Relaxed structures from a DFT study of a free-standing (011) film of 8 cation layers cut from polar orthorhombic (Pca21) HfO2; polar axis c, with 1 × (NH2⁻ added on the positive face and H⁺ added on the negative face) per 37 Å² cell

They can include metastable forms, forms that only their symmetry keeps from distorting, and reference structures, such as a clean host or a free molecule. Many lattices were held, and may come from another functional. Learned potentials proposed many of the starting structures, and made any amorphous part.

A film (3 H, 16 Hf, 1 N and 32 O atoms), relaxed in r2SCAN+rVV10:
52
Lattice="5.2247 0 0 0 7.1084 0 0 0 29.8" pbc="T T F"
H 4.678 0.117 6.978
H 0.3 5.843 7.25
N 5.144 6.671 7.686
O 4.049 1.734 9.492
Hf 0.14 0.164 9.612
O 1.362 1.836 9.587
O 0.893 5.252 9.975
Hf 0.037 3.373 10.113
O 3.535 4.357 10.059
Hf 2.766 1.667 11.122
O 3.926 6.916 11.145
Hf 2.449 5.349 11.352
O 1.319 0.158 11.49
O 4.469 2.643 11.845
O 1.644 3.366 11.787
O 3.869 5.105 12.993
Hf 5.024 7.031 13.046
O 3.226 0.943 13.341
O 1.264 5.434 13.288
Hf 0.176 3.594 13.374
O 0.663 1.55 13.928
O 3.967 3.339 14.842
Hf 2.793 5.221 14.851
Hf 2.441 1.721 15.009
O 1.391 3.641 15.114
O 4.561 6.353 15.08
O 1.947 6.865 15.683
O 3.838 1.556 16.607
Hf 5.032 3.402 16.725
Hf 0.157 7.086 16.777
O 1.215 1.839 16.891
O 3.278 4.577 16.879
O 0.655 5.105 17.411
O 3.97 6.859 18.346
Hf 2.758 1.651 18.43
Hf 2.405 5.265 18.545
O 1.365 0.047 18.671
O 4.505 2.833 18.718
O 1.879 3.311 19.208
O 3.801 5.112 20.159
Hf 5.039 6.924 20.16
O 3.299 1.009 20.392
Hf 0.082 3.511 20.538
O 1.208 5.367 20.454
O 0.66 1.513 20.927
Hf 2.693 5.129 21.92
Hf 2.368 1.683 21.984
O 3.843 3.251 21.989
O 4.582 6.252 22.171
O 1.407 3.565 22.271
H 0.044 6.46 22.822
O 2.093 6.938 22.752

A film (3 H, 16 Hf, 1 N and 32 O atoms), relaxed in r2SCAN+rVV10:
52
Lattice="5.2247 0 0 0 7.1084 0 0 0 29.9" pbc="T T F"
H 4.667 0.135 7.004
H 0.286 5.856 7.263
N 5.136 6.684 7.706
O 4.054 1.739 9.515
Hf 0.146 0.167 9.633
O 1.367 1.839 9.61
O 0.902 5.257 9.993
Hf 0.043 3.378 10.133
O 3.545 4.37 10.071
Hf 2.773 1.668 11.143
O 3.936 6.921 11.168
Hf 2.459 5.353 11.37
O 1.328 0.159 11.512
O 1.65 3.371 11.803
O 4.47 2.657 11.865
O 3.881 5.11 13.014
Hf 5.036 7.03 13.07
O 1.277 5.436 13.309
O 3.238 0.941 13.363
Hf 0.186 3.599 13.393
O 0.676 1.555 13.94
O 3.975 3.339 14.861
Hf 2.807 5.226 14.873
Hf 2.449 1.72 15.026
O 1.401 3.644 15.136
O 4.575 6.351 15.11
O 1.954 6.863 15.709
O 3.854 1.546 16.616
Hf 5.047 3.399 16.737
Hf 0.168 7.084 16.82
O 1.23 1.839 16.906
O 3.294 4.581 16.904
O 0.668 5.098 17.439
Hf 2.775 1.64 18.432
O 3.979 6.865 18.398
Hf 2.417 5.289 18.558
O 1.383 0.045 18.692
O 4.548 2.796 18.721
O 1.907 3.321 19.219
O 3.873 5.03 20.116
Hf 5.016 6.914 20.265
O 3.315 1.078 20.399
Hf 0.178 3.481 20.504
O 1.261 5.384 20.534
O 0.736 1.495 20.96
Hf 2.857 5.082 21.896
Hf 2.446 1.716 22.019
O 3.934 3.26 22.019
O 4.384 6.415 22.173
O 1.492 3.504 22.277
H 0.918 6.791 22.896
O 1.896 6.918 22.866
